Relaxed structures: F-43m BeS(110) on R-3 ZnTiO3(01-15)

5 cells of BeS(110) on 2 of ZnTiO3(01-15), with [001] along [2-1-10]; the film is strained by +4.2% and +0.5% in the plane and −1.1% along its normal. The learned potential PET-MAD placed the film on the substrate, for up to three pairs of terminations. DFT then relaxed up to 6 Å on each side of the interface, with the rest of the substrate held and the rest of the film rigid, and the same atoms of each slab alone.

The interface (55 Be, 96 O, 55 S, 32 Ti and 32 Zn atoms), relaxed in r2SCAN+rVV10:
270
Lattice="5.0694 0 0 0 17.2937 0 0 0 50.4" pbc="T T F"
O 2.094 0.24 6.669
O 0.481 5.596 6.717
O 4.629 8.887 6.669
O 3.015 14.243 6.717
Zn 0.051 3.845 7.197
Zn 2.585 12.492 7.197
Ti 4.819 7.125 7.35
Ti 2.285 15.771 7.35
O 4.193 2.138 7.592
O 1.658 10.784 7.592
O 3.216 6.544 7.896
O 0.682 15.191 7.896
Ti 2.599 1.308 8.054
O 1.638 3.026 8.134
Ti 0.065 9.955 8.054
O 4.173 11.672 8.134
Zn 2.546 4.754 8.499
Zn 0.012 13.401 8.499
O 0.664 8.036 8.733
O 3.199 16.683 8.733
O 4.373 4.225 9.122
O 1.838 12.872 9.122
O 0.99 0.728 9.349
O 3.525 9.374 9.349
Zn 2.497 7.644 9.369
Zn 5.032 16.291 9.369
Ti 5.05 2.275 9.478
Ti 2.515 10.922 9.478
O 1.647 5.62 10.019
O 4.181 14.266 10.019
O 3.41 1.687 10.064
O 0.876 10.334 10.064
Ti 5.068 5.052 10.648
Ti 2.533 13.699 10.648
O 4.084 6.644 10.679
Zn 5.06 8.427 10.719
O 1.549 15.291 10.679
Zn 2.525 17.074 10.719
O 0.71 3.123 10.993
O 3.245 11.77 10.993
O 1.839 7.904 11.42
O 4.374 16.551 11.42
Zn 2.537 2.614 11.649
Zn 0.002 11.261 11.649
O 3.5 4.375 11.819
O 0.965 13.021 11.819
Ti 2.543 5.984 11.851
Ti 0.008 14.63 11.851
O 1.682 0.678 12.328
O 4.217 9.325 12.328
O 0.852 5.405 12.45
O 3.387 14.052 12.45
Ti 0 0.106 12.931
Ti 2.535 8.753 12.931
O 4.087 1.705 12.974
O 1.552 10.351 12.974
Zn 0 3.461 13.097
Zn 2.535 12.108 13.097
O 3.235 6.845 13.356
O 0.7 15.492 13.356
O 1.834 2.954 13.761
O 4.369 11.601 13.761
Zn 0 6.338 14.021
Zn 2.535 14.985 14.021
O 0.982 8.094 14.143
O 3.517 16.741 14.143
Ti 2.535 1.046 14.186
Ti 0 9.692 14.186
O 4.217 4.393 14.668
O 1.682 13.04 14.668
O 0.852 0.473 14.789
O 3.387 9.12 14.789
Ti 2.535 3.821 15.271
O 1.552 5.42 15.314
Ti 0 12.468 15.271
O 4.087 14.066 15.314
Zn 2.535 7.176 15.436
Zn 0 15.823 15.436
O 3.235 1.913 15.696
O 0.7 10.56 15.696
O 4.369 6.669 16.101
O 1.834 15.316 16.101
Zn 0 1.406 16.36
Zn 2.535 10.053 16.36
O 0.982 3.162 16.482
Ti 0 4.761 16.525
O 3.517 11.809 16.482
Ti 2.535 13.408 16.525
O 1.682 8.108 17.007
O 4.217 16.755 17.007
O 3.387 4.188 17.128
O 0.852 12.835 17.128
Ti 0 7.536 17.61
Ti 2.535 16.183 17.61
O 1.552 0.488 17.653
O 4.087 9.135 17.653
Zn 2.535 2.244 17.775
Zn 0 10.891 17.775
O 0.7 5.628 18.035
O 3.235 14.275 18.035
O 4.369 1.737 18.44
O 1.834 10.384 18.44
Zn 2.535 5.121 18.699
Zn 0 13.768 18.699
O 3.517 6.877 18.822
O 0.982 15.524 18.822
Ti 2.535 8.476 18.865
Ti 0 17.122 18.865
O 1.682 3.177 19.346
O 4.217 11.824 19.346
O 0.852 7.904 19.468
O 3.387 16.55 19.468
Ti 2.518 11.256 19.942
Ti 5.053 2.632 19.973
O 4.099 4.203 19.971
O 1.544 12.894 20.008
Zn 5.036 5.969 20.136
Zn 2.516 14.631 20.121
O 0.71 0.613 20.431
O 3.226 9.368 20.37
O 1.783 5.433 20.731
O 4.33 14.136 20.835
Zn 2.608 0.219 20.984
Zn 0.018 8.838 21.045
O 3.491 1.93 21.082
O 0.971 10.623 21.093
Ti 2.496 3.525 21.181
Ti 5.056 12.18 21.175
O 4.111 6.928 21.646
O 0.862 2.915 21.789
O 3.387 11.657 21.78
O 1.654 15.6 21.812
Ti 2.445 6.256 22.299
O 1.488 7.904 22.341
Zn 2.602 9.559 22.432
Ti 4.959 14.962 22.38
O 4.048 16.554 22.445
Zn 0.202 0.974 22.479
O 3.14 4.42 22.633
O 0.624 13.002 22.759
O 4.443 9.267 23.066
Zn 2.468 12.486 23.314
Zn 4.864 3.98 23.513
O 0.845 5.64 23.495
Ti 4.932 7.228 23.48
Ti 2.331 15.913 23.575
O 1.946 0.487 23.669
O 4.323 2.103 23.671
O 3.437 14.228 23.7
O 1.804 10.677 23.844
O 3.296 6.635 24.03
O 0.81 15.165 24.13
Ti 0.317 9.978 24.549
Zn 5.037 13.314 24.708
Ti 3.05 1.659 24.811
O 0.127 8.1 25.114
Zn 2.68 5.345 25.303
O 4.51 11.432 25.272
O 3.989 3.97 25.396
O 3.971 0.529 25.702
S 1.346 2.477 26.604
Be 4.938 4.104 26.615
Be 0.338 7.878 26.647
S 1.322 13.097 26.688
Be 0.035 0.703 26.775
S 1.22 5.937 26.846
Be 0.052 11.391 26.785
S 1.423 16.432 26.779
S 1.36 9.716 26.856
Be 0.413 14.813 27.268
S 3.869 7.801 28.318
Be 2.573 2.579 28.407
S 3.828 4.29 28.442
S 3.878 0.899 28.523
Be 2.594 6.035 28.451
Be 2.663 9.565 28.463
S 3.857 11.322 28.455
Be 2.656 13.022 28.483
S 3.854 14.76 28.473
Be 2.61 16.528 28.472
S 1.322 2.62 30.128
Be 0.058 4.338 30.125
S 1.32 6.082 30.146
Be 0.049 7.806 30.087
S 1.336 9.54 30.139
Be 0.084 11.273 30.144
S 1.333 13.016 30.131
Be 0.072 0.909 30.174
Be 0.083 14.75 30.189
S 1.33 16.464 30.17
S 3.863 0.898 31.838
Be 2.603 2.627 31.838
S 3.863 4.357 31.838
Be 2.603 6.086 31.838
S 3.863 7.816 31.838
Be 2.603 9.544 31.838
S 3.863 11.274 31.838
Be 2.603 13.003 31.838
S 3.863 14.733 31.838
Be 2.603 16.462 31.838
Be 0.069 0.897 33.538
S 1.328 2.627 33.538
Be 0.069 4.356 33.538
S 1.328 6.086 33.538
Be 0.069 7.815 33.538
S 1.328 9.545 33.538
Be 0.069 11.274 33.538
S 1.328 13.004 33.538
Be 0.069 14.732 33.538
S 1.328 16.462 33.538
S 3.863 0.898 35.239
Be 2.603 2.627 35.239
S 3.863 4.357 35.239
Be 2.603 6.086 35.239
S 3.863 7.816 35.239
Be 2.603 9.544 35.239
S 3.863 11.274 35.239
Be 2.603 13.003 35.239
S 3.863 14.733 35.239
Be 2.603 16.462 35.239
Be 0.069 0.897 36.939
S 1.328 2.627 36.939
Be 0.069 4.356 36.939
S 1.328 6.086 36.939
Be 0.069 7.815 36.939
S 1.328 9.545 36.939
Be 0.069 11.274 36.939
S 1.328 13.004 36.939
Be 0.069 14.732 36.939
S 1.328 16.462 36.939
S 3.863 0.898 38.64
Be 2.603 2.627 38.64
S 3.863 4.357 38.64
Be 2.603 6.086 38.64
S 3.863 7.816 38.64
Be 2.603 9.544 38.64
S 3.863 11.274 38.64
Be 2.603 13.003 38.64
S 3.863 14.733 38.64
Be 2.603 16.462 38.64
Be 0.075 0.896 40.312
S 1.335 2.626 40.337
Be 0.075 4.355 40.312
S 1.335 6.085 40.337
Be 0.075 7.814 40.312
S 1.335 9.543 40.337
Be 0.075 11.273 40.312
S 1.335 13.002 40.337
Be 0.075 14.731 40.312
S 1.335 16.461 40.337
S 3.861 0.897 42.029
S 3.861 4.355 42.029
S 3.861 7.814 42.029
S 3.861 11.273 42.029
S 3.861 14.732 42.029
Be 2.609 2.626 42.068
Be 2.609 6.085 42.068
Be 2.609 9.543 42.068
Be 2.609 13.002 42.068
Be 2.609 16.461 42.068
Be 0.417 0.895 43.29
Be 0.417 4.353 43.29
Be 0.417 7.812 43.29
Be 0.417 11.271 43.29
Be 0.417 14.729 43.29
S 1.369 2.623 43.767
S 1.369 6.082 43.767
S 1.369 9.541 43.767
S 1.369 12.999 43.767
S 1.369 16.458 43.767

The slab of R-3 ZnTiO3(01-15) alone (96 O, 32 Ti and 32 Zn atoms), relaxed in r2SCAN+rVV10:
160
Lattice="5.0694 0 0 0 17.2937 0 0 0 32" pbc="T T F"
O 2.094 0.24 6.771
O 0.481 5.596 6.819
O 4.629 8.887 6.771
O 3.015 14.243 6.819
Zn 0.051 3.845 7.299
Zn 2.585 12.492 7.299
Ti 4.819 7.125 7.452
Ti 2.285 15.771 7.452
O 4.193 2.138 7.694
O 1.658 10.784 7.694
O 3.216 6.544 7.999
O 0.682 15.191 7.999
Ti 2.599 1.308 8.156
O 1.638 3.026 8.236
Ti 0.065 9.955 8.156
O 4.173 11.672 8.236
Zn 2.546 4.754 8.601
Zn 0.012 13.401 8.601
O 0.664 8.036 8.835
O 3.199 16.683 8.835
O 4.373 4.225 9.225
O 1.838 12.872 9.225
O 0.99 0.728 9.451
Zn 2.497 7.644 9.471
O 3.525 9.374 9.451
Zn 5.032 16.291 9.471
Ti 5.05 2.275 9.581
Ti 2.515 10.922 9.581
O 1.647 5.62 10.121
O 4.181 14.266 10.121
O 3.41 1.687 10.167
O 0.876 10.334 10.167
Ti 5.068 5.052 10.751
O 4.084 6.644 10.781
Zn 5.06 8.427 10.821
Ti 2.533 13.699 10.751
O 1.549 15.291 10.781
Zn 2.525 17.074 10.821
O 0.71 3.123 11.095
O 3.245 11.77 11.095
O 1.839 7.904 11.522
O 4.374 16.551 11.522
Zn 2.537 2.614 11.751
Zn 0.002 11.261 11.751
O 3.5 4.375 11.921
O 0.965 13.021 11.921
Ti 2.543 5.984 11.954
Ti 0.008 14.63 11.954
O 1.682 0.678 12.431
O 4.217 9.325 12.431
O 0.852 5.405 12.552
O 3.387 14.052 12.552
Ti 0 0.106 13.034
Ti 2.535 8.753 13.034
O 4.087 1.705 13.077
O 1.552 10.351 13.077
Zn 0 3.461 13.199
Zn 2.535 12.108 13.199
O 3.235 6.845 13.459
O 0.7 15.492 13.459
O 1.834 2.954 13.864
O 4.369 11.601 13.864
Zn 0 6.338 14.123
Zn 2.535 14.985 14.123
O 0.982 8.094 14.245
O 3.517 16.741 14.245
Ti 2.535 1.046 14.288
Ti 0 9.692 14.288
O 4.217 4.393 14.77
O 1.682 13.04 14.77
O 0.852 0.473 14.892
O 3.387 9.12 14.892
Ti 2.535 3.821 15.373
O 1.552 5.42 15.416
Ti 0 12.468 15.373
O 4.087 14.066 15.416
Zn 2.535 7.176 15.538
Zn 0 15.823 15.538
O 3.235 1.913 15.798
O 0.7 10.56 15.798
O 4.369 6.669 16.203
O 1.834 15.316 16.203
Zn 0 1.406 16.462
Zn 2.535 10.053 16.462
O 0.982 3.162 16.585
Ti 0 4.761 16.628
O 3.517 11.809 16.585
Ti 2.535 13.408 16.628
O 1.682 8.108 17.109
O 4.217 16.755 17.109
O 3.387 4.188 17.231
O 0.852 12.835 17.231
Ti 0 7.536 17.712
Ti 2.535 16.183 17.712
O 1.552 0.488 17.756
O 4.087 9.135 17.756
Zn 2.535 2.244 17.878
Zn 0 10.891 17.878
O 0.7 5.628 18.137
O 3.235 14.275 18.137
O 4.369 1.737 18.542
O 1.834 10.384 18.542
Zn 2.535 5.121 18.802
Zn 0 13.768 18.802
O 3.517 6.877 18.924
O 0.982 15.524 18.924
Ti 2.535 8.476 18.967
Ti 0 17.122 18.967
O 1.682 3.177 19.449
O 4.217 11.824 19.449
O 0.852 7.904 19.57
O 3.387 16.55 19.57
Ti 5.061 2.601 20.045
Ti 2.527 11.248 20.045
O 4.1 4.21 20.084
O 1.565 12.857 20.084
Zn 0.001 5.973 20.252
Zn 2.535 14.62 20.252
O 0.694 0.679 20.478
O 3.229 9.326 20.478
O 1.825 5.458 20.917
O 4.361 14.105 20.917
Zn 2.543 0.159 21.176
O 3.519 1.939 21.219
Zn 0.008 8.806 21.176
O 0.984 10.586 21.219
Ti 2.535 3.531 21.257
Ti 0.001 12.178 21.258
O 4.196 6.901 21.842
O 1.662 15.548 21.842
O 0.88 2.959 21.877
O 3.415 11.606 21.877
Ti 2.555 6.314 22.431
Ti 0.021 14.961 22.431
Zn 0.038 0.948 22.525
Zn 2.572 9.595 22.525
O 1.546 7.861 22.557
O 4.082 16.508 22.557
O 3.228 4.356 22.787
O 0.694 13.004 22.787
O 1.876 0.555 23.166
O 4.409 9.202 23.166
Zn 5.056 3.835 23.393
Zn 2.523 12.481 23.394
O 0.897 5.563 23.764
Ti 5.005 7.286 23.848
O 3.433 14.21 23.764
Ti 2.471 15.933 23.848
O 4.384 2.035 24.002
O 1.848 10.681 24.003
O 3.406 6.456 24.307
O 0.873 15.103 24.307
Ti 2.78 1.462 24.557
Ti 0.244 10.109 24.556
Zn 2.472 4.745 24.713
Zn 5.008 13.392 24.712
O 2.032 2.984 25.177
O 0.425 8.346 25.235
O 4.565 11.631 25.175
O 2.961 16.993 25.235

The strained slab of F-43m BeS(110) alone (55 Be and 55 S atoms), relaxed in r2SCAN+rVV10:
110
Lattice="5.0694 0 0 0 17.2937 0 0 0 30.24" pbc="T T F"
S 1.326 2.622 6.584
S 1.326 6.08 6.583
S 1.326 9.539 6.584
S 1.326 12.998 6.584
S 1.326 16.456 6.584
Be 0.367 0.892 7.04
Be 0.367 4.351 7.04
Be 0.367 7.81 7.04
Be 0.367 11.268 7.04
Be 0.367 14.727 7.04
S 3.828 0.892 8.318
Be 2.575 2.622 8.27
S 3.828 4.351 8.318
Be 2.575 6.08 8.27
S 3.828 7.81 8.318
Be 2.575 9.539 8.27
S 3.828 11.268 8.318
Be 2.575 12.998 8.27
S 3.828 14.727 8.318
Be 2.575 16.457 8.27
Be 0.043 0.892 10.04
S 1.309 2.622 10.021
Be 0.042 4.351 10.04
S 1.31 6.08 10.021
Be 0.042 7.81 10.04
S 1.309 9.539 10.021
Be 0.043 11.268 10.04
S 1.309 12.998 10.021
Be 0.043 14.727 10.04
S 1.309 16.456 10.021
S 3.833 0.892 11.719
Be 2.574 2.621 11.719
S 3.833 4.351 11.719
Be 2.574 6.08 11.719
S 3.833 7.81 11.719
Be 2.574 9.538 11.719
S 3.833 11.268 11.719
Be 2.574 12.997 11.719
S 3.833 14.727 11.719
Be 2.574 16.456 11.719
Be 0.039 0.892 13.419
S 1.299 2.622 13.419
Be 0.039 4.35 13.419
S 1.299 6.08 13.419
Be 0.039 7.809 13.419
S 1.299 9.539 13.419
Be 0.039 11.268 13.419
S 1.299 12.998 13.419
Be 0.039 14.726 13.419
S 1.299 16.456 13.419
S 3.833 0.892 15.12
Be 2.574 2.621 15.12
S 3.833 4.351 15.12
Be 2.574 6.08 15.12
S 3.833 7.81 15.12
Be 2.574 9.538 15.12
S 3.833 11.268 15.12
Be 2.574 12.997 15.12
S 3.833 14.727 15.12
Be 2.574 16.456 15.12
Be 0.039 0.892 16.82
S 1.299 2.622 16.82
Be 0.039 4.35 16.82
S 1.299 6.08 16.82
Be 0.039 7.809 16.82
S 1.299 9.539 16.82
Be 0.039 11.268 16.82
S 1.299 12.998 16.82
Be 0.039 14.726 16.82
S 1.299 16.456 16.82
S 3.833 0.892 18.521
Be 2.574 2.621 18.521
S 3.833 4.351 18.521
Be 2.574 6.08 18.521
S 3.833 7.81 18.521
Be 2.574 9.538 18.521
S 3.833 11.268 18.521
Be 2.574 12.997 18.521
S 3.833 14.727 18.521
Be 2.574 16.456 18.521
Be 0.045 0.891 20.193
S 1.306 2.62 20.218
Be 0.045 4.349 20.193
S 1.306 6.079 20.218
Be 0.045 7.808 20.193
S 1.306 9.537 20.218
Be 0.045 11.267 20.193
S 1.306 12.996 20.218
Be 0.045 14.726 20.193
S 1.306 16.455 20.218
S 3.831 0.891 21.91
Be 2.579 2.62 21.949
S 3.831 4.349 21.91
Be 2.579 6.079 21.949
S 3.831 7.808 21.91
Be 2.579 9.538 21.949
S 3.831 11.267 21.91
Be 2.579 12.996 21.949
S 3.831 14.726 21.91
Be 2.579 16.455 21.949
Be 0.387 0.889 23.171
Be 0.387 4.347 23.171
Be 0.387 7.806 23.171
Be 0.387 11.265 23.171
Be 0.387 14.724 23.171
S 1.339 2.617 23.648
S 1.339 6.076 23.648
S 1.339 9.535 23.648
S 1.339 12.993 23.648
S 1.339 16.452 23.648

The interface (55 Be, 96 O, 55 S, 32 Ti and 32 Zn atoms), relaxed in r2SCAN+rVV10:
270
Lattice="5.0694 0 0 0 17.2937 0 0 0 50.4" pbc="T T F"
O 4.145 6.753 6.573
O 1.611 15.4 6.573
O 1.61 7.773 7.076
O 4.145 16.42 7.076
Ti 2.706 6.081 7.445
Ti 0.171 14.728 7.445
O 3.209 4.36 7.717
O 0.675 13.007 7.717
Zn 5.036 0.595 7.778
Zn 2.501 9.242 7.778
O 1.842 0.573 7.916
O 4.377 9.22 7.916
Ti 0.074 7.292 8.021
Ti 2.609 15.939 8.021
O 0.919 5.585 8.285
O 3.454 14.232 8.285
Zn 4.946 3.938 8.425
Zn 2.411 12.585 8.425
O 4.202 1.942 8.842
O 1.667 10.589 8.842
O 3.409 6.738 9.012
O 0.875 15.385 9.012
Ti 2.527 1.28 9.463
O 1.452 2.897 9.515
Ti 5.062 9.927 9.463
O 3.987 11.544 9.515
Zn 2.474 4.564 9.707
Zn 5.008 13.211 9.707
O 0.712 8.13 9.804
O 3.246 16.777 9.804
O 4.318 4.168 10.389
O 1.783 12.814 10.389
Zn 2.475 7.539 10.561
Zn 5.01 16.186 10.561
O 0.952 0.649 10.689
O 3.487 9.296 10.689
Ti 0.002 2.25 10.785
Ti 2.537 10.897 10.785
O 1.676 5.608 11.214
O 4.211 14.255 11.214
O 3.369 1.702 11.344
O 0.834 10.348 11.344
Ti 5.058 5.067 11.84
Ti 2.523 13.714 11.84
O 4.091 6.649 11.886
O 1.556 15.296 11.886
Zn 5.066 8.406 11.955
Zn 2.531 17.053 11.955
O 0.7 3.13 12.253
O 3.235 11.776 12.253
O 1.834 7.886 12.658
O 4.369 16.532 12.658
Zn 2.535 2.623 12.918
Zn 0 11.27 12.918
O 3.517 4.379 13.04
O 0.982 13.026 13.04
Ti 2.535 5.977 13.083
Ti 0 14.624 13.083
O 1.682 0.678 13.564
O 4.217 9.325 13.564
O 0.852 5.405 13.686
O 3.387 14.052 13.686
Ti 0 0.106 14.168
O 4.087 1.705 14.211
Ti 2.535 8.753 14.168
O 1.552 10.351 14.211
Zn 0 3.461 14.333
Zn 2.535 12.108 14.333
O 3.235 6.845 14.592
O 0.7 15.492 14.592
O 1.834 2.954 14.997
O 4.369 11.601 14.997
Zn 0 6.338 15.257
Zn 2.535 14.985 15.257
Ti 2.535 1.046 15.422
O 0.982 8.094 15.379
Ti 0 9.692 15.422
O 3.517 16.741 15.379
O 4.217 4.393 15.904
O 1.682 13.04 15.904
O 0.852 0.473 16.025
O 3.387 9.12 16.025
Ti 2.535 3.821 16.507
O 1.552 5.42 16.55
Ti 0 12.468 16.507
O 4.087 14.066 16.55
Zn 2.535 7.176 16.672
Zn 0 15.823 16.672
O 3.235 1.913 16.932
O 0.7 10.56 16.932
O 4.369 6.669 17.337
O 1.834 15.316 17.337
Zn 0 1.406 17.596
Zn 2.535 10.053 17.596
O 0.982 3.162 17.718
O 3.517 11.809 17.718
Ti 0 4.761 17.762
Ti 2.535 13.408 17.762
O 1.682 8.108 18.243
O 4.217 16.755 18.243
O 3.387 4.188 18.365
O 0.852 12.835 18.365
Ti 0 7.536 18.846
Ti 2.535 16.183 18.846
O 1.552 0.488 18.889
O 4.087 9.135 18.889
Zn 2.535 2.244 19.011
Zn 0 10.891 19.011
O 0.7 5.628 19.271
O 3.235 14.275 19.271
O 4.329 1.723 19.645
O 1.861 10.409 19.713
Zn 2.475 5.093 19.947
Zn 0.041 13.778 19.965
O 3.5 6.868 20.064
Ti 2.519 8.467 20.104
O 1.004 15.531 20.054
Ti 0.029 17.107 20.078
O 1.567 3.152 20.552
O 4.317 11.814 20.627
O 0.844 7.935 20.712
O 3.427 16.51 20.67
Ti 4.962 2.608 21.147
O 3.944 4.185 21.199
Ti 2.628 11.264 21.19
O 1.701 12.859 21.254
Zn 4.892 5.949 21.373
Zn 2.7 14.624 21.421
O 0.703 0.732 21.547
O 3.28 9.328 21.598
O 1.605 5.378 22.002
Zn 2.559 0.215 22.114
O 4.565 14.115 22.071
O 3.43 1.926 22.334
Zn 0.004 8.892 22.308
Ti 2.415 3.477 22.437
O 1.106 10.597 22.51
Ti 0.121 12.262 22.51
O 1.93 15.732 22.913
O 3.934 6.699 22.971
O 0.685 2.934 23.093
O 3.525 11.669 23.125
Zn 2.444 9.528 23.544
Ti 2.191 6.195 23.564
O 1.272 7.881 23.603
O 4.408 16.725 23.604
Zn 0.319 1.063 23.651
Ti 0.239 15.005 23.712
O 3.046 4.319 23.884
O 0.945 13.079 23.934
O 4.071 9.004 24.325
Zn 2.804 13.009 24.328
O 2.007 0.645 24.51
Zn 4.812 3.95 24.598
O 3.756 14.576 24.605
Ti 4.543 7.333 24.701
Ti 2.798 16.363 24.66
O 0.79 5.601 24.821
O 1.33 15.37 25.339
O 2.96 6.583 25.389
Be 1.705 5.951 26.151
S 4.911 3.225 26.715
S 4.945 10.463 26.83
Be 0.775 15.386 26.808
S 4.59 17.104 26.774
S 0.15 7.167 27.026
S 4.735 13.662 27
Be 0.695 1.473 27.088
Be 0.962 8.918 27.397
Be 0.779 12.115 27.423
Be 3.586 3.42 28.337
S 2.459 5.204 28.288
S 2.265 1.644 28.459
Be 3.721 6.86 28.54
S 2.228 15.502 28.496
Be 3.476 17.198 28.53
S 2.533 8.684 28.604
Be 3.706 10.414 28.56
S 2.388 12.079 28.627
Be 3.546 13.845 28.626
S 4.873 3.436 30.135
Be 1.14 5.138 30.1
Be 1.047 1.702 30.207
S 4.953 6.883 30.238
Be 1.046 15.548 30.232
S 4.842 17.265 30.205
Be 1.122 8.626 30.261
S 4.935 10.359 30.267
Be 1.073 12.099 30.296
S 4.875 13.818 30.283
S 2.363 1.705 31.918
Be 3.623 3.434 31.918
S 2.363 5.164 31.918
Be 3.623 6.893 31.918
S 2.363 8.623 31.918
Be 3.623 10.351 31.918
S 2.363 12.081 31.918
Be 3.623 13.81 31.918
S 2.363 15.54 31.918
Be 3.623 17.269 31.918
Be 1.088 1.704 33.618
S 4.898 3.434 33.619
Be 1.088 5.163 33.618
S 4.898 6.893 33.619
Be 1.088 8.622 33.618
S 4.898 10.352 33.619
Be 1.088 12.081 33.618
S 4.898 13.811 33.619
Be 1.088 15.539 33.618
S 4.898 17.269 33.619
S 2.363 1.705 35.319
Be 3.623 3.434 35.319
S 2.363 5.164 35.319
Be 3.623 6.893 35.319
S 2.363 8.623 35.319
Be 3.623 10.351 35.319
S 2.363 12.081 35.319
Be 3.623 13.81 35.319
S 2.363 15.54 35.319
Be 3.623 17.269 35.319
Be 1.088 1.704 37.019
S 4.898 3.434 37.02
Be 1.088 5.163 37.019
S 4.898 6.893 37.02
Be 1.088 8.622 37.019
S 4.898 10.352 37.02
Be 1.088 12.081 37.019
S 4.898 13.811 37.02
Be 1.088 15.539 37.019
S 4.898 17.269 37.02
S 2.363 1.705 38.72
Be 3.623 3.434 38.72
S 2.363 5.164 38.72
Be 3.623 6.893 38.72
S 2.363 8.623 38.72
Be 3.623 10.351 38.72
S 2.363 12.081 38.72
Be 3.623 13.81 38.72
S 2.363 15.54 38.72
Be 3.623 17.269 38.72
Be 1.082 1.704 40.393
S 4.891 3.433 40.417
Be 1.082 5.162 40.393
S 4.891 6.892 40.417
Be 1.082 8.621 40.393
S 4.891 10.35 40.417
Be 1.082 12.08 40.393
S 4.891 13.809 40.417
Be 1.082 15.538 40.393
S 4.891 17.268 40.417
S 2.365 1.704 42.109
Be 3.617 3.433 42.149
S 2.365 5.162 42.109
Be 3.617 6.892 42.149
S 2.365 8.621 42.109
Be 3.617 10.351 42.149
S 2.365 12.08 42.109
Be 3.617 13.809 42.149
S 2.365 15.539 42.109
Be 3.617 17.268 42.149
Be 0.74 1.702 43.37
Be 0.74 5.16 43.37
Be 0.74 8.619 43.37
Be 0.74 12.078 43.37
Be 0.74 15.536 43.37
S 4.857 3.43 43.848
S 4.857 6.889 43.848
S 4.857 10.348 43.848
S 4.857 13.806 43.848
S 4.857 17.265 43.848

The slab of R-3 ZnTiO3(01-15) alone (96 O, 32 Ti and 32 Zn atoms), relaxed in r2SCAN+rVV10:
160
Lattice="5.0694 0 0 0 17.2937 0 0 0 32" pbc="T T F"
O 4.145 6.753 6.611
O 1.611 15.4 6.611
O 1.61 7.773 7.115
O 4.145 16.42 7.115
Ti 2.706 6.081 7.484
Ti 0.171 14.728 7.484
Zn 5.036 0.595 7.816
O 3.209 4.36 7.756
Zn 2.501 9.242 7.816
O 0.675 13.007 7.756
O 1.842 0.573 7.954
O 4.377 9.22 7.954
Ti 0.074 7.292 8.06
Ti 2.609 15.939 8.06
O 0.919 5.585 8.323
O 3.454 14.232 8.323
Zn 4.946 3.938 8.463
Zn 2.411 12.585 8.463
O 4.202 1.942 8.88
O 1.667 10.589 8.88
O 3.409 6.738 9.05
O 0.875 15.385 9.05
Ti 2.527 1.28 9.502
Ti 5.062 9.927 9.502
O 1.452 2.897 9.553
O 3.987 11.544 9.553
Zn 2.474 4.564 9.746
Zn 5.008 13.211 9.746
O 0.712 8.13 9.842
O 3.246 16.777 9.842
O 4.318 4.168 10.427
O 1.783 12.814 10.427
Zn 2.475 7.539 10.599
Zn 5.01 16.186 10.599
O 0.952 0.649 10.728
O 3.487 9.296 10.728
Ti 0.002 2.25 10.824
Ti 2.537 10.897 10.824
O 1.676 5.608 11.252
O 4.211 14.255 11.252
O 3.369 1.702 11.383
O 0.834 10.348 11.383
Ti 5.058 5.067 11.879
O 4.091 6.649 11.924
Ti 2.523 13.714 11.879
O 1.556 15.296 11.924
Zn 5.066 8.406 11.993
Zn 2.531 17.053 11.993
O 0.7 3.13 12.292
O 3.235 11.776 12.292
O 1.834 7.886 12.696
O 4.369 16.532 12.696
Zn 2.535 2.623 12.956
Zn 0 11.27 12.956
O 3.517 4.379 13.078
Ti 2.535 5.977 13.121
O 0.982 13.026 13.078
Ti 0 14.624 13.121
O 1.682 0.678 13.603
O 4.217 9.325 13.603
O 0.852 5.405 13.725
O 3.387 14.052 13.725
Ti 0 0.106 14.206
O 4.087 1.705 14.249
Ti 2.535 8.753 14.206
O 1.552 10.351 14.249
Zn 0 3.461 14.371
Zn 2.535 12.108 14.371
O 3.235 6.845 14.631
O 0.7 15.492 14.631
O 1.834 2.954 15.036
O 4.369 11.601 15.036
Zn 0 6.338 15.295
Zn 2.535 14.985 15.295
O 0.982 8.094 15.418
O 3.517 16.741 15.418
Ti 2.535 1.046 15.461
Ti 0 9.692 15.461
O 4.217 4.393 15.942
O 1.682 13.04 15.942
O 0.852 0.473 16.064
O 3.387 9.12 16.064
Ti 2.535 3.821 16.545
Ti 0 12.468 16.545
O 1.552 5.42 16.588
O 4.087 14.066 16.588
Zn 2.535 7.176 16.711
Zn 0 15.823 16.711
O 3.235 1.913 16.97
O 0.7 10.56 16.97
O 4.369 6.669 17.375
O 1.834 15.316 17.375
Zn 0 1.406 17.635
Zn 2.535 10.053 17.635
O 0.982 3.162 17.757
Ti 0 4.761 17.8
O 3.517 11.809 17.757
Ti 2.535 13.408 17.8
O 1.682 8.108 18.282
O 4.217 16.755 18.282
O 3.387 4.188 18.403
O 0.852 12.835 18.403
O 1.552 0.488 18.928
Ti 0 7.536 18.885
O 4.087 9.135 18.928
Ti 2.535 16.183 18.885
Zn 2.535 2.244 19.05
Zn 0 10.891 19.05
O 0.7 5.628 19.31
O 3.235 14.275 19.31
O 4.36 1.743 19.697
O 1.825 10.39 19.697
Zn 2.534 5.106 20.014
Zn 0 13.753 20.014
O 3.513 6.865 20.084
Ti 2.545 8.444 20.126
O 0.978 15.512 20.084
Ti 0.01 17.091 20.126
O 1.691 3.169 20.623
O 4.226 11.816 20.623
O 0.857 7.905 20.753
O 3.392 16.552 20.753
Ti 5.058 2.616 21.173
Ti 2.523 11.263 21.173
O 4.104 4.218 21.278
O 1.569 12.864 21.278
Zn 0.054 5.975 21.396
Zn 2.59 14.621 21.396
O 0.746 0.706 21.572
O 3.281 9.353 21.572
O 1.809 5.386 22.165
O 4.345 14.033 22.165
Zn 2.593 0.304 22.254
Zn 0.058 8.951 22.255
O 3.605 1.972 22.446
O 1.071 10.619 22.446
Ti 2.533 3.589 22.508
Ti 5.068 12.237 22.508
O 4.18 6.777 22.95
O 1.647 15.424 22.95
O 0.856 2.927 23.126
O 3.392 11.574 23.126
Zn 0.113 0.942 23.545
Zn 2.648 9.588 23.545
O 1.606 7.934 23.674
O 4.142 16.581 23.675
O 3.217 4.305 24.049
Ti 2.454 6.232 23.952
O 0.683 12.952 24.049
Ti 4.99 14.878 23.953
O 1.856 0.51 24.243
Zn 0.021 4.284 24.18
O 4.391 9.156 24.244
Zn 2.557 12.931 24.18
Ti 4.892 7.433 24.514
Ti 2.359 16.081 24.513
O 0.914 5.75 24.89
O 3.449 14.396 24.891
O 3.455 6.764 25.392
O 0.922 15.411 25.393
